Relaxed crystal structures

RbGeH3 (R3m), relaxed in r2SCAN:
{"group": "R3m", "cell": {"a": 5.103, "c": 13.989}, "sites": [["Rb", "3a", 0, 0, 0], ["Ge", "3a", 0, 0, 0.4891], ["H", "9b", -0.1504, 0.1504, 0.5511]]}

RbHTeO3 (P1), relaxed in r2SCAN:
{"group": "P1", "cell": {"a": 4.662, "b": 4.589, "c": 6.292, "alpha": 72.62, "beta": 74.06, "gamma": 61.99}, "sites": [["Rb", "1a", 0.721, 0.573, 0.391], ["Te", "1a", 0.1879, 0.0053, 0.8896], ["O", "1a", 0.5683, 0.5614, 0.9149], ["O", "1a", 0.3446, 0.1985, 0.6124], ["O", "1a", 0.2855, 1.1576, 0.0898], ["H", "1a", 0.4676, 0.3922, -0.0224]]}

RbHTeO3 (P1), relaxed in PBE0:
{"group": "P1", "cell": {"a": 4.853, "b": 4.685, "c": 6.398, "alpha": 70.46, "beta": 71.91, "gamma": 60}, "sites": [["Rb", "1a", 0.721, 0.573, 0.391], ["Te", "1a", 0.2005, 0.0163, 0.8918], ["O", "1a", 0.5682, 0.568, 0.9165], ["O", "1a", 0.3464, 0.2042, 0.6089], ["O", "1a", 0.2983, 0.1643, 0.0791], ["H", "1a", 0.4731, 0.401, 0.9749]]}

RbHTeO3 (P1), relaxed in r2SCAN:
{"group": "P1", "cell": {"a": 5.262, "b": 5.073, "c": 4.821, "alpha": 91.09, "beta": 58.34, "gamma": 90.16}, "sites": [["Rb", "1a", 0.347, 0.533, 0.369], ["Te", "1a", -0.0065, 0.0339, 0.082], ["O", "1a", 0.3932, -0.0498, 0.8375], ["O", "1a", 0.9901, 0.3949, 0.0628], ["O", "1a", 0.9673, 1.0142, 0.5067], ["H", "1a", 0.7466, 1.0008, 0.6628]]}

RbTiO2(OH) (Pm), relaxed in r2SCAN:
{"group": "Pm", "cell": {"a": 3.588, "b": 4.049, "c": 5.791, "beta": 93.2}, "sites": [["Rb", "1a", 0, 0, 0], ["Ti", "1b", 0.4671, 0.5, 0.5244], ["O", "1a", 0.5189, 0, 0.4537], ["O", "1b", 0.4811, 0.5, 0.8186], ["O", "1b", 0.9761, 0.5, 0.4111], ["H", "1a", 0.7871, 0, 0.443]]}

RbTiO2(OH) (Ama2), relaxed in r2SCAN:
{"group": "Ama2", "cell": {"a": 5.642, "b": 12.853, "c": 5.127}, "sites": [["Rb", "4b", 0.25, 0.7687, 0.99], ["Ti", "4b", 0.25, 0.0451, -0.012], ["O", "4b", 0.25, 0.1789, 0.9881], ["O", "4a", 0, 0, 0.2064], ["O", "4a", 0, 0, 0.7263], ["H", "4a", 0, 0, 0.5328]]}

RbHTeO3 (P1), relaxed in PBEsol:
{"group": "P1", "cell": {"a": 4.68, "b": 4.615, "c": 6.342, "alpha": 71.51, "beta": 72.44, "gamma": 59.71}, "sites": [["Rb", "1a", 0.721, 0.573, 0.391], ["Te", "1a", 0.1918, 0.0168, 0.8892], ["O", "1a", 0.5832, 0.5529, 0.9114], ["O", "1a", 0.3445, 0.2038, 0.6039], ["O", "1a", 0.3017, 0.1659, 0.0808], ["H", "1a", 0.4718, 0.3854, 0.9754]]}

RbHTeO3 (P-1), relaxed in r2SCAN:
{"group": "P-1", "cell": {"a": 6.866, "b": 6.527, "c": 5.699, "alpha": 92.07, "beta": 115.67, "gamma": 112.86}, "sites": [["Rb", "2i", 0.2781, 0.6464, 0.8692], ["Te", "2i", 0.1972, 0.081, 0.3283], ["O", "2i", 0.2183, 0.0931, 0.0098], ["O", "2i", -0.1689, 0.6547, 0.6082], ["O", "2i", 0.4451, 0.7665, 0.4374], ["H", "2i", 0.364, 0.5988, 0.4277]]}

RbHTeO3 (Pc), relaxed in r2SCAN:
{"group": "Pc", "cell": {"a": 6.369, "b": 5.434, "c": 6.799, "beta": 105.34}, "sites": [["Rb", "2a", 0.71, 0.7551, 0.666], ["Te", "2a", 0.1921, 0.7978, 0.2172], ["O", "2a", 0.0228, -0.012, 0.0072], ["O", "2a", 0.4224, 1.0018, 0.3353], ["O", "2a", 0.3588, 0.6239, 1.0521], ["H", "2a", 0.384, 0.7605, 0.9602]]}
